Relaxed surfaces of Zr6O2N (P-31m)

Miller indices refer to the conventional cell with roughly a = 5.7 Å, c = 5.3 Å. A slab's termination, or an adsorbate's site, needn't be the most stable one. Unless it was free, the lattice is the bulk crystal's, which may come from another functional.

A (2-1-11) slab (5 N, 10 O and 30 Zr atoms), relaxed in r2SCAN:
45
Lattice="7.7043 0 0 1.3833 7.5791 0 0 0 25.4377" pbc="T T F"
O 5.641 0.425 7.61
Zr 5.713 2.658 7.628
Zr 3.641 5.143 7.628
O 1.431 5.473 7.61
Zr 0.172 0.143 7.663
N 3.521 2.936 7.663
Zr 3.36 0.705 8.008
Zr 1.297 3.179 8.008
Zr 6.877 5.735 8.024
Zr 5.774 0.514 10.034
Zr 3.675 3.065 10.043
Zr 1.543 5.587 10.034
O 3.472 0.773 10.222
O 1.384 3.276 10.222
N 6.967 5.811 10.213
Zr 6.774 3.538 10.417
Zr 4.697 6.028 10.417
Zr 1.177 0.982 10.471
Zr 3.651 0.923 12.528
Zr 1.564 3.426 12.528
Zr 7.168 5.978 12.484
N 1.383 1.154 12.719
O 6.975 3.687 12.719
O 4.879 6.2 12.719
Zr 6.819 1.384 12.91
Zr 2.586 6.46 12.91
Zr 4.687 3.909 12.954
Zr 1.59 1.326 14.967
Zr 7.157 3.858 15.02
Zr 5.08 6.348 15.02
O 6.999 1.534 15.216
N 4.887 4.076 15.225
O 2.766 6.61 15.216
Zr 4.697 1.793 15.403
Zr 2.607 4.299 15.403
Zr 8.179 6.821 15.395
Zr 7.111 1.602 17.43
Zr 4.977 4.151 17.413
Zr 2.853 6.708 17.43
O 4.83 1.882 17.827
Zr 2.595 2.164 17.775
O 2.719 4.413 17.827
Zr 8.213 4.744 17.81
N 8.333 6.95 17.775
Zr 6.141 7.228 17.81

A (0001) slab (6 N, 12 O and 36 Zr atoms), relaxed in r2SCAN:
54
Lattice="5.6979 0 0 0 9.869 0 0 0 30.5567" pbc="T T F"
O 2.908 1.587 7.877
N 2.839 4.94 7.87
O 5.652 6.647 7.868
Zr 1.991 3.273 8.687
Zr 4.69 5.004 8.7
Zr 1.835 6.506 8.72
Zr 1.944 0.053 8.858
Zr 4.726 1.625 8.853
Zr 4.774 8.209 8.874
Zr 3.819 0.014 11.389
Zr 0.943 1.609 11.369
Zr 3.788 3.293 11.362
Zr 0.977 4.93 11.355
Zr 3.793 6.573 11.365
Zr 0.935 8.256 11.369
N 0.005 0 12.7
O 2.858 1.64 12.694
O 5.689 3.282 12.688
N 2.845 4.935 12.674
O 5.692 6.588 12.677
O 2.858 8.232 12.7
Zr 4.769 1.634 14.008
Zr 1.904 3.318 13.982
Zr 4.72 4.933 13.969
Zr 1.908 6.556 13.984
Zr 4.763 8.241 14.009
Zr 1.878 9.866 14.019
Zr 3.778 3.301 16.549
Zr 0.971 4.937 16.537
Zr 3.784 6.562 16.547
Zr 3.826 0.001 16.587
Zr 0.945 1.616 16.575
Zr 0.941 8.247 16.572
N 0.004 -0.001 17.883
O 2.857 1.653 17.868
O 5.689 3.294 17.862
N 2.844 4.934 17.856
O 5.689 6.571 17.856
O 2.854 8.216 17.88
Zr 1.871 0.005 19.202
Zr 4.759 1.642 19.195
Zr 1.905 3.326 19.188
Zr 4.728 4.921 19.168
Zr 1.914 6.547 19.188
Zr 4.754 8.23 19.192
Zr 3.821 3.31 21.704
Zr 0.905 4.881 21.699
Zr 3.773 6.595 21.683
Zr 1.013 8.297 21.837
Zr 0.858 1.662 21.87
Zr 3.857 9.799 21.856
O 5.639 3.348 22.679
O 2.895 8.156 22.688
N 0.01 9.864 22.687

A (10-10) slab (3 N, 6 O and 18 Zr atoms), relaxed in r2SCAN:
27
Lattice="5.1856 0 0 0 5.6979 0 0 0 28.1586" pbc="T T F"
Zr 4.045 1.776 7.587
Zr 1.141 3.922 7.587
O 0 0 7.798
Zr 1.413 1.041 9.125
N 0 2.849 9.117
Zr 3.773 4.657 9.125
O 0 0 10.762
Zr 3.928 1.894 10.791
Zr 1.257 3.803 10.791
O 0 2.849 12.448
Zr 1.321 0.939 12.454
Zr 3.865 4.759 12.454
N 0 0 14.079
Zr 3.881 1.867 14.079
Zr 1.305 3.831 14.079
Zr 1.321 0.939 15.705
O 0 2.849 15.711
Zr 3.865 4.759 15.705
O 0 0 17.396
Zr 3.928 1.894 17.368
Zr 1.257 3.803 17.368
Zr 1.413 1.041 19.033
N 0 2.849 19.042
Zr 3.773 4.657 19.033
O 0 0 20.361
Zr 4.045 1.776 20.572
Zr 1.141 3.922 20.572

A (2-1-12) slab (6 N, 12 O and 36 Zr atoms), relaxed in r2SCAN with the first 24 atoms held:
54
Lattice="7.7043 0 0 0 9.869 0 0 0 26.1959" pbc="T T F"
Zr 1.919 1.624 11.002
Zr 1.893 4.934 11.026
Zr 1.919 8.244 11.002
N 3.49 0 11.335
O 3.49 3.29 11.335
O 3.49 6.579 11.335
Zr 5.088 4.934 11.644
Zr 5.062 1.624 11.668
Zr 5.062 8.244 11.668
Zr 7.49 0 12.943
Zr 7.516 3.31 12.92
Zr 7.516 6.559 12.92
O 1.383 1.645 13.253
N 1.383 4.934 13.253
O 1.383 8.224 13.253
Zr 2.981 0 13.562
Zr 2.955 3.31 13.586
Zr 2.955 6.559 13.586
Zr 5.409 1.624 14.837
Zr 5.409 8.244 14.837
Zr 5.383 4.934 14.861
N 6.981 0 15.17
O 6.981 3.29 15.17
O 6.981 6.579 15.17
N 0.415 0 7.742
O 0.412 3.302 7.692
O 0.412 6.567 7.692
Zr 1.546 1.632 7.902
Zr 1.548 4.934 7.944
Zr 1.546 8.237 7.902
Zr 4.13 3.316 9.233
Zr 4.13 6.553 9.233
Zr 4.116 0 9.254
O 5.639 1.655 9.356
N 5.633 4.934 9.367
O 5.639 8.214 9.356
Zr 7.188 0 9.67
Zr 7.159 3.31 9.693
Zr 7.159 6.559 9.693
Zr 0.924 1.616 15.514
Zr 0.956 4.934 15.483
Zr 0.924 8.253 15.514
Zr 3.328 0 16.774
Zr 3.353 3.312 16.797
Zr 3.353 6.557 16.797
O 4.868 1.648 17.126
N 4.881 4.934 17.131
O 4.868 8.221 17.126
Zr 6.448 0 17.279
Zr 6.444 3.321 17.299
Zr 6.444 6.548 17.299
Zr 1.135 1.626 18.535
Zr 1.137 4.934 18.52
Zr 1.135 8.243 18.535
